Relaxed crystal structures

ZrPtSn (F-43m), relaxed in r2SCAN+rVV10:
{"group": "F-43m", "cell": {"a": 6.357}, "sites": [["Zr", "4a", 0, 0, 0], ["Pt", "4c", 0.25, 0.25, 0.25], ["Sn", "4b", 0.5, 0.5, 0.5]]}

ZrOS (P4/nmm), relaxed in r2SCAN+rVV10:
{"group": "P4/nmm", "origin": 1, "cell": {"a": 3.591, "c": 6.362}, "sites": [["Zr", "2c", 0, 0.5, 0.1962], ["O", "2a", 0, 0, 0], ["S", "2c", 0, 0.5, 0.6286]]}

ZrOS (P213), relaxed in r2SCAN+rVV10:
{"group": "P2_13", "cell": {"a": 5.706}, "sites": [["Zr", "4a", 0.071, 0.071, 0.071], ["O", "4a", 0.6552, 0.6552, 0.6552], ["S", "4a", 0.333, 0.333, 0.333]]}

ZrNCl (P4/nmm), relaxed in r2SCAN:
{"group": "P4/nmm", "origin": 1, "cell": {"a": 3.67, "c": 7.93}, "sites": [["Zr", "2c", 0, 0.5, 0.1299], ["N", "2a", 0, 0, 0], ["Cl", "2c", 0, 0.5, 0.6677]]}

ZrNF (P21/c), relaxed in r2SCAN+rVV10:
{"group": "P2_1/c", "cell": {"a": 5.349, "b": 5.311, "c": 5.383, "beta": 99.7}, "sites": [["Zr", "4e", 0.3198, 0.0223, 0.2161], ["F", "4e", 0.0501, 0.3288, 0.3402], ["N", "4e", 0.4611, 0.7527, 0.4905]]}

ZrNF (R-3m), relaxed in r2SCAN+rVV10:
{"group": "R-3m", "cell": {"a": 3.645, "c": 18.281}, "sites": [["Zr", "6c", 0, 0, 0.2366], ["N", "6c", 0, 0, 0.1196], ["F", "6c", 0, 0, 0.367]]}

ZrOS (Pnma), relaxed in r2SCAN+rVV10:
{"group": "Pnma", "cell": {"a": 9.014, "b": 3.762, "c": 5.932}, "sites": [["Zr", "4c", 0.0664, 0.25, 0.2152], ["O", "4c", 0.002, 0.25, 0.8748], ["S", "4c", 0.8304, 0.25, 0.4734]]}

ZrOSe (Pnma), relaxed in r2SCAN+rVV10:
{"group": "Pnma", "cell": {"a": 9.686, "b": 3.783, "c": 5.983}, "sites": [["Zr", "4c", 0.0718, 0.25, 0.2028], ["O", "4c", 0.9326, 0.25, 0.9341], ["Se", "4c", 0.841, 0.25, 0.4591]]}

ZrOSe (Pnma), relaxed in r2SCAN:
{"group": "Pnma", "cell": {"a": 9.706, "b": 3.8, "c": 6.011}, "sites": [["Zr", "4c", 0.0715, 0.25, 0.2022], ["O", "4c", 0.9342, 0.25, 0.9323], ["Se", "4c", 0.8412, 0.25, 0.4591]]}

ZrNF (R-3m), relaxed in r2SCAN:
{"group": "R-3m", "cell": {"a": 3.651, "c": 18.373}, "sites": [["Zr", "6c", 0, 0, 0.2362], ["N", "6c", 0, 0, 0.1199], ["F", "6c", 0, 0, 0.3673]]}

ZrOSe (P4/nmm), relaxed in r2SCAN+rVV10:
{"group": "P4/nmm", "origin": 1, "cell": {"a": 3.665, "c": 6.649}, "sites": [["Zr", "2c", 0, 0.5, 0.1844], ["O", "2a", 0, 0, 0], ["Se", "2c", 0, 0.5, 0.6305]]}

ZrOSe (R-3m), relaxed in r2SCAN+rVV10:
{"group": "R-3m", "cell": {"a": 3.656, "c": 27.97}, "sites": [["Zr", "6c", 0, 0, 0.1152], ["O", "6c", 0, 0, 0.1931], ["Se", "6c", 0, 0, 0.3891]]}
